Relaxed point defects in CaLa2B10O19 (C2)

Each is one defect in a periodic cell, named by the atoms that it adds and removes. Nearby atoms may have rearranged, and its site needn't be the most stable one. Unless it was free, the lattice is the bulk crystal's, which may come from another functional.

One B vacancy (B29Ca3La6O57, net moment 1 μB), relaxed in r2SCAN:
95
Lattice="-5.2921 -3.2858 -9.1159 -11.0469 0 -0.0035 -5.0607 3.2858 -18.2301" pbc="T T T"
O -16.709 0.242 -24.828
B -15.496 0.046 -24.255
O -19.522 -0.064 -24.04
O -14.71 1.066 -23.825
O -10.456 -0.348 -22.773
O -17.243 1.077 -21.762
B -11.239 -0.806 -21.623
O -11.282 2.049 -21.568
O -12.453 0.001 -21.547
La -8.711 1.227 -21.465
B -16.46 0.063 -21.311
O -13.646 2.046 -21.144
B -12.426 1.315 -20.89
O -15.242 0.265 -20.76
O -10.361 -0.693 -20.457
B -14.786 1.625 -20.332
O -12.166 1.222 -19.463
O -8.443 1.234 -19.214
O -14.461 1.59 -18.904
B -13.163 1.362 -18.49
Ca -10.591 0.004 -18.23
Ca -16.104 3.266 -18.234
B -8.034 1.358 -17.944
O -6.734 1.6 -17.556
O -12.793 1.217 -17.214
O -9.005 1.178 -16.96
B -11.846 -1.584 -16.089
B -6.395 1.6 -16.125
O -10.905 -0.476 -15.968
O -5.304 2.571 -15.974
O -5.946 0.232 -15.72
B -14.251 -1.997 -15.576
B -8.738 1.273 -15.538
O -13.039 -1.262 -15.295
O -7.521 2.005 -15.29
B -15.782 0.021 -15.163
La -7.04 -2.119 -14.973
O -9.864 -2.221 -14.851
O -15.423 -1.287 -14.926
O -8.74 -0.08 -14.885
La -12.476 1.229 -14.945
O -9.867 2.019 -14.862
B -10.046 -0.75 -14.819
B -4.431 2.439 -14.816
O -14.999 1.037 -14.698
O -10.743 -0.262 -13.636
O -11.951 -2.188 -12.62
O -6.435 1.078 -12.632
O -5.996 -1.249 -12.468
B -11.479 -0.783 -12.488
La -14.459 -2.063 -12.396
O -12.712 -0.008 -12.374
La -8.935 1.224 -12.36
O -11.527 2.039 -12.431
B -5.647 0.06 -12.198
O -8.357 -1.258 -12.036
O -13.887 2.047 -12.006
B -7.13 -1.983 -11.784
B -12.667 1.314 -11.75
O -4.436 0.262 -11.631
O -10.57 -0.68 -11.336
B -9.488 -1.666 -11.196
B -3.981 1.617 -11.191
O -6.853 -2.071 -10.36
O -12.39 1.24 -10.324
O -14.143 -2.064 -10.151
O -8.529 1.222 -10.12
O -9.13 -1.688 -9.767
O -3.644 1.579 -9.763
B -7.82 -1.883 -9.372
B -13.392 1.358 -9.363
Ca -10.806 -0.008 -9.102
B -13.748 -1.947 -8.878
B -8.179 1.325 -8.83
O -12.445 -1.724 -8.471
O -6.88 1.499 -8.38
O -7.399 -1.957 -8.095
O -13.007 1.205 -8.086
O -14.734 -2.114 -7.903
O -9.2 1.201 -7.889
B -12.106 -1.692 -7.043
O -11.03 -0.711 -6.885
B -14.473 -2.011 -6.492
O -5.782 0.528 -6.401
O -13.258 -1.281 -6.229
La -7.07 -2.004 -5.838
O -8.916 -0.028 -5.811
O -4.542 -1.505 -5.699
B -10.148 -0.82 -5.719
O -10.929 -0.335 -4.577
B -11.689 -0.804 -3.423
O -1.875 -0.013 -3.325
B -5.865 0.078 -3.094
O -4.659 0.271 -2.509
O -10.813 -0.687 -2.257

One Ca vacancy (B30Ca2La6O57, net moment 2 μB), relaxed in r2SCAN:
95
Lattice="-5.2921 -3.2858 -9.1159 -11.0469 0 -0.0035 -5.0607 3.2858 -18.2301" pbc="T T T"
O -16.755 0.287 -24.653
B -15.516 0.064 -24.172
O -19.522 -0.015 -24.063
O -14.705 1.071 -23.762
O -10.469 -0.427 -22.841
O -11.288 2.031 -21.67
B -11.287 -0.842 -21.642
O -12.459 -0.024 -21.567
O -17.274 1.063 -21.627
La -8.695 1.283 -21.476
B -16.451 0.044 -21.253
O -13.625 2.035 -21.156
B -12.398 1.314 -20.94
O -15.22 0.259 -20.758
O -10.326 -0.659 -20.561
B -14.722 1.591 -20.298
O -12.078 1.258 -19.527
O -8.45 1.247 -19.23
O -14.374 1.523 -18.917
B -13.07 1.389 -18.539
Ca -10.578 0.03 -18.25
B -8.048 1.389 -17.949
O -12.284 -1.673 -17.614
O -6.751 1.503 -17.532
O -12.633 1.267 -17.27
O -9.069 1.297 -16.989
B -11.926 -1.658 -16.195
B -6.43 1.582 -16.143
O -10.832 -0.688 -16.038
O -5.368 2.62 -15.901
O -5.937 0.254 -15.664
B -14.266 -2.001 -15.552
B -8.766 1.322 -15.575
O -13.052 -1.245 -15.356
O -7.539 2.026 -15.306
B -15.748 0.032 -15.171
La -6.998 -2.007 -14.966
O -8.725 -0.023 -14.973
La -12.429 1.209 -15.014
O -15.416 -1.27 -14.897
B -9.957 -0.804 -14.875
B -4.338 2.438 -14.872
O -14.919 1.051 -14.81
O -9.879 2.035 -14.843
O -9.479 -2.211 -14.743
O -10.714 -0.313 -13.727
O -11.961 -2.205 -12.729
B -11.478 -0.802 -12.578
O -6.459 1.051 -12.601
O -12.698 -0.002 -12.47
O -5.982 -1.265 -12.415
La -8.968 1.194 -12.373
O -11.499 2.026 -12.417
La -14.423 -2.009 -12.23
B -5.647 0.043 -12.174
O -8.357 -1.25 -12.064
O -13.862 2.05 -12.043
B -12.655 1.293 -11.782
B -7.137 -1.966 -11.706
O -4.421 0.286 -11.655
O -10.601 -0.699 -11.421
B -9.515 -1.68 -11.271
B -3.953 1.635 -11.239
O -12.415 1.169 -10.351
O -6.91 -2.017 -10.309
O -13.855 -1.933 -10.132
O -8.718 1.183 -10.121
O -9.233 -1.755 -9.859
O -3.649 1.624 -9.806
B -7.926 -1.927 -9.393
B -13.404 1.353 -9.385
Ca -10.822 -0.095 -9.124
B -8.294 1.328 -8.858
B -13.689 -1.906 -8.803
O -12.388 -1.708 -8.311
O -7.739 -1.972 -8.068
O -13.036 1.221 -8.1
O -14.707 -2.034 -7.897
O -9.25 1.13 -7.856
B -12.145 -1.657 -6.888
O -11.071 -0.65 -6.7
O -6.166 0.271 -6.667
B -14.512 -1.965 -6.494
O -13.303 -1.226 -6.12
B -4.964 0.056 -6.088
La -7.176 -2.009 -5.984
O -4.624 -1.253 -5.816
O -8.923 -0.007 -5.726
B -10.101 -0.823 -5.632
O -10.914 -0.387 -4.445
B -11.754 -0.834 -3.31
O -1.883 -0.025 -3.237
B -5.886 0.059 -3.187
O -4.668 0.258 -2.637
O -10.728 -0.655 -2.282
